Relaxed structures: Pnma BaSi2O5(100) on R-3c Al2O3(01-12)

2 cells of BaSi2O5(100) on 3 of Al2O3(01-12), with [001] along [2-1-10]; the film is strained by +3.7% and +0.2% in the plane and −1.4% along its normal. The learned potential PET-MAD placed the film on the substrate, for up to three pairs of terminations. DFT then relaxed up to 6 Å on each side of the interface, with the rest of the substrate held and the rest of the film rigid, and the same atoms of each slab alone.

The interface (60 Al, 12 Ba, 150 O and 24 Si atoms), relaxed in r2SCAN+rVV10:
246
Lattice="4.7491 0 0 0 15.3436 0 0 0 50.4" pbc="T T F"
O 3.141 1.017 7.099
O 3.983 3.575 7.1
O 3.141 6.132 7.099
O 3.983 8.689 7.1
O 3.141 11.246 7.099
O 3.983 13.803 7.1
Al 4.614 0.123 7.507
Al 2.51 2.68 7.507
Al 4.614 5.237 7.507
Al 2.51 7.795 7.507
Al 4.614 10.352 7.507
Al 2.51 12.909 7.507
O 0.93 1.597 8.013
O 1.445 4.154 8.014
O 0.93 6.712 8.013
O 1.445 9.268 8.014
O 0.93 11.826 8.013
O 1.445 14.383 8.014
Al 2.357 0.474 8.788
Al 0.019 3.032 8.789
Al 2.357 5.589 8.788
Al 0.019 8.146 8.789
Al 2.357 10.703 8.788
Al 0.019 13.261 8.789
O 3.11 2.291 9.238
O 4.014 4.849 9.239
O 3.11 7.406 9.238
O 4.014 9.964 9.239
O 3.11 12.521 9.238
O 4.014 15.078 9.239
O 1.638 0.562 10.514
O 0.736 3.118 10.515
O 1.638 5.676 10.514
O 0.736 8.232 10.515
O 1.638 10.791 10.514
O 0.736 13.347 10.515
Al 2.376 2.348 10.9
Al 4.748 4.905 10.902
Al 2.376 7.463 10.9
Al 4.748 10.02 10.902
Al 2.376 12.577 10.9
Al 4.748 15.134 10.902
O 3.829 1.233 11.608
O 3.295 3.791 11.608
O 3.829 6.348 11.608
O 3.295 8.905 11.608
O 3.829 11.462 11.608
O 3.295 14.02 11.608
Al 2.375 0.119 12.316
Al 0 2.676 12.316
Al 2.375 5.233 12.316
Al 0 7.79 12.316
Al 2.375 10.348 12.316
Al 0 12.905 12.316
O 1.647 1.909 12.672
O 0.727 4.466 12.672
O 1.647 7.023 12.672
O 0.727 9.58 12.672
O 1.647 12.138 12.672
O 0.727 14.695 12.672
O 3.102 0.206 14.017
O 4.022 2.763 14.017
O 3.102 5.32 14.017
O 4.022 7.878 14.017
O 3.102 10.435 14.017
O 4.022 12.992 14.017
Al 2.375 1.996 14.372
Al 0 4.553 14.372
Al 2.375 7.11 14.372
Al 0 9.668 14.372
Al 2.375 12.225 14.372
Al 0 14.782 14.372
O 0.92 0.881 15.08
O 1.454 3.438 15.08
O 0.92 5.996 15.08
O 1.454 8.553 15.08
O 0.92 11.11 15.08
O 1.454 13.667 15.08
Al 0 2.323 15.788
Al 2.375 4.881 15.788
Al 0 7.438 15.788
Al 2.375 9.995 15.788
Al 0 12.552 15.788
Al 2.375 15.11 15.788
O 3.102 1.556 16.143
O 4.022 4.114 16.143
O 3.102 6.671 16.143
O 4.022 9.228 16.143
O 3.102 11.785 16.143
O 4.022 14.343 16.143
O 0.727 2.411 17.489
O 1.647 4.968 17.489
O 0.727 7.525 17.489
O 1.647 10.082 17.489
O 0.727 12.64 17.489
O 1.647 15.197 17.489
Al 2.375 1.643 17.844
Al 0 4.201 17.844
Al 2.375 6.758 17.844
Al 0 9.315 17.844
Al 2.375 11.873 17.844
Al 0 14.43 17.844
O 3.835 0.528 18.534
O 3.301 3.085 18.535
O 3.83 5.645 18.536
O 3.289 8.2 18.538
O 3.822 10.755 18.541
O 3.294 13.315 18.536
Al 2.38 4.518 19.244
Al 0 7.094 19.238
Al 2.373 14.763 19.231
Al 0.011 1.963 19.264
Al 2.364 9.633 19.273
Al 4.743 12.188 19.253
O 1.661 1.2 19.649
O 0.747 3.752 19.638
O 1.639 6.317 19.632
O 1.628 11.421 19.646
O 0.736 13.987 19.635
O 0.714 8.87 19.655
O 4.055 2.036 20.934
O 3.129 4.586 20.906
O 4.006 7.142 20.901
O 3.991 12.258 20.918
O 3.12 14.814 20.887
O 3.068 9.697 20.951
Al 2.365 6.414 21.326
Al 0.006 14.083 21.332
Al 2.435 1.317 21.374
Al 0.018 3.766 21.361
Al 4.693 8.979 21.391
Al 2.352 11.432 21.374
O 0.952 0.137 22.145
O 0.96 5.248 22.097
O 1.408 12.921 22.105
O 1.477 2.716 22.15
O 1.423 7.803 22.151
O 0.891 10.386 22.161
Al 4.691 6.721 22.546
Al 2.429 14.395 22.513
Al 2.51 4.182 22.606
Al 4.606 11.858 22.631
O 3.187 0.72 23.05
Al 0.019 1.681 22.971
O 3.181 5.857 23.033
Al 2.369 9.341 22.971
O 3.93 13.544 23.044
O 3.983 3.336 23.071
O 3.934 8.365 23.089
O 3.134 11.004 23.08
O 0.683 1.525 24.745
O 1.697 9.135 24.717
Ba 3.131 7.047 25.25
Ba 3.74 14.868 25.25
O 0.821 5.958 25.469
O 1.394 13.87 25.622
O 0.833 11.303 25.92
Si 1.187 9.745 26.092
Si 1.067 1.935 26.232
O 0.929 3.493 26.565
Si 0.954 12.746 26.622
O 2.589 1.574 26.704
Si 0.585 5.044 26.725
O 4.641 8.947 26.732
O 3.756 5.093 27.174
O 4.188 13.011 27.192
O 2.249 9.648 27.336
O 0.199 1.116 27.377
Si 3.577 8.98 27.992
O 1.811 12.702 28.023
Si 3.456 1.229 28.055
O 1.398 5.514 28.099
O 3.219 7.396 28.284
Si 2.987 5.787 28.431
Si 3.237 13.387 28.444
O 3.075 15.019 28.483
O 3.371 2.135 29.345
O 3.978 9.631 29.369
O 3.394 5.242 29.854
O 3.659 12.867 29.871
Ba 1.022 3.626 30.168
Ba 1.022 11.298 30.168
Ba 3.795 7.462 31.34
Ba 3.795 15.134 31.34
O 1.155 1.441 31.878
O 1.153 5.811 31.879
O 1.155 9.113 31.878
O 1.153 13.483 31.879
O 2.193 3.626 32.933
O 2.193 11.298 32.933
Si 1.747 2.071 33.199
Si 1.744 5.18 33.199
Si 1.747 9.743 33.199
Si 1.744 12.852 33.199
O 3.117 1.303 33.67
O 3.112 5.948 33.674
O 3.117 8.975 33.67
O 3.112 13.62 33.674
O 0.74 2.114 34.494
O 0.74 5.137 34.497
O 0.74 9.785 34.494
O 0.74 12.809 34.497
Si 4.12 1.343 34.968
Si 4.12 5.907 34.969
Si 4.12 9.015 34.968
Si 4.12 13.579 34.969
O 4.569 7.461 35.234
O 4.569 15.133 35.234
O 3.527 1.974 36.288
O 3.531 5.277 36.291
O 3.527 9.646 36.288
O 3.531 12.949 36.291
Ba 1.422 3.626 36.828
Ba 1.422 11.298 36.828
Ba 3.399 7.462 38
Ba 3.399 15.133 38
O 1.29 1.438 38.539
O 1.292 5.814 38.541
O 1.29 9.11 38.539
O 1.292 13.485 38.541
O 0.317 3.626 39.633
O 0.317 11.298 39.633
Si 0.719 2.055 39.87
Si 0.719 5.198 39.871
Si 0.719 9.726 39.87
Si 0.719 12.869 39.871
O 4.093 5.946 40.348
O 4.093 13.618 40.348
O 4.095 1.305 40.351
O 4.095 8.977 40.351
O 1.716 2.05 41.171
O 1.715 5.203 41.174
O 1.716 9.722 41.171
O 1.715 12.875 41.174
Si 3.123 1.336 41.683
Si 3.124 5.916 41.683
Si 3.123 9.008 41.683
Si 3.124 13.588 41.683
O 2.731 7.462 41.96
O 2.731 15.134 41.96
O 3.646 2.141 42.929
O 3.649 5.113 42.928
O 3.646 9.813 42.929
O 3.649 12.784 42.928
Ba 0.982 3.627 43.238
Ba 0.982 11.298 43.238

The strained slab of Pnma BaSi2O5(100) alone (12 Ba, 60 O and 24 Si atoms), relaxed in r2SCAN+rVV10:
96
Lattice="4.7491 0 0 0 15.3436 0 0 0 32" pbc="T T F"
Ba 3.317 7.498 6.863
Ba 3.317 15.169 6.863
O 1.228 1.311 7.164
O 1.226 6.013 7.164
O 1.23 8.987 7.162
O 1.228 13.681 7.163
O 0.303 3.662 8.125
O 0.3 11.333 8.13
Si 0.7 2.116 8.411
Si 0.698 5.208 8.411
Si 0.701 9.789 8.411
Si 0.699 12.879 8.411
O 4.042 1.399 8.919
O 4.038 5.923 8.918
O 4.045 9.067 8.92
O 4.042 13.598 8.919
O 1.668 2.137 9.743
O 1.664 5.189 9.743
O 1.671 9.809 9.742
O 1.668 12.86 9.742
Si 3.05 1.403 10.226
Si 3.048 5.92 10.226
Si 3.052 9.074 10.226
Si 3.05 13.593 10.226
O 2.666 7.498 10.477
O 2.666 15.17 10.477
O 3.607 5.273 11.55
O 3.61 12.946 11.55
O 3.61 2.049 11.55
O 3.612 9.72 11.55
Ba 0.996 3.661 12.076
Ba 0.996 11.333 12.076
Ba 3.768 7.497 13.248
Ba 3.768 15.169 13.248
O 1.129 1.476 13.786
O 1.127 5.847 13.787
O 1.129 9.148 13.786
O 1.127 13.519 13.787
O 2.166 3.662 14.841
O 2.166 11.333 14.841
Si 1.72 2.107 15.107
Si 1.717 5.215 15.108
Si 1.72 9.778 15.107
Si 1.717 12.887 15.108
O 3.09 1.339 15.579
O 3.086 5.984 15.582
O 3.09 9.01 15.579
O 3.086 13.655 15.582
O 0.713 2.149 16.403
O 0.714 5.172 16.406
O 0.713 9.821 16.403
O 0.714 12.844 16.406
Si 4.094 1.379 16.877
Si 4.094 5.943 16.878
Si 4.094 9.051 16.877
Si 4.094 13.614 16.878
O 4.542 7.497 17.143
O 4.542 15.168 17.143
O 3.501 2.009 18.197
O 3.505 5.313 18.2
O 3.501 9.681 18.197
O 3.505 12.985 18.2
Ba 1.396 3.662 18.737
Ba 1.396 11.333 18.737
Ba 3.373 7.497 19.909
Ba 3.373 15.169 19.909
O 1.264 1.473 20.448
O 1.265 5.849 20.449
O 1.264 9.145 20.448
O 1.265 13.521 20.449
O 0.291 3.661 21.541
O 0.291 11.333 21.541
Si 0.693 2.09 21.778
Si 0.693 5.233 21.779
Si 0.693 9.762 21.778
Si 0.693 12.905 21.779
O 4.069 1.341 22.259
O 4.067 5.982 22.257
O 4.069 9.012 22.259
O 4.067 13.653 22.257
O 1.69 2.086 23.08
O 1.689 5.238 23.082
O 1.69 9.757 23.08
O 1.689 12.91 23.082
Si 3.096 1.372 23.592
Si 3.098 5.952 23.592
Si 3.096 9.043 23.592
Si 3.098 13.624 23.592
O 2.704 7.497 23.869
O 2.704 15.169 23.869
O 3.62 2.177 24.838
O 3.623 5.148 24.837
O 3.62 9.848 24.838
O 3.623 12.82 24.837
Ba 0.956 3.662 25.146
Ba 0.956 11.334 25.146
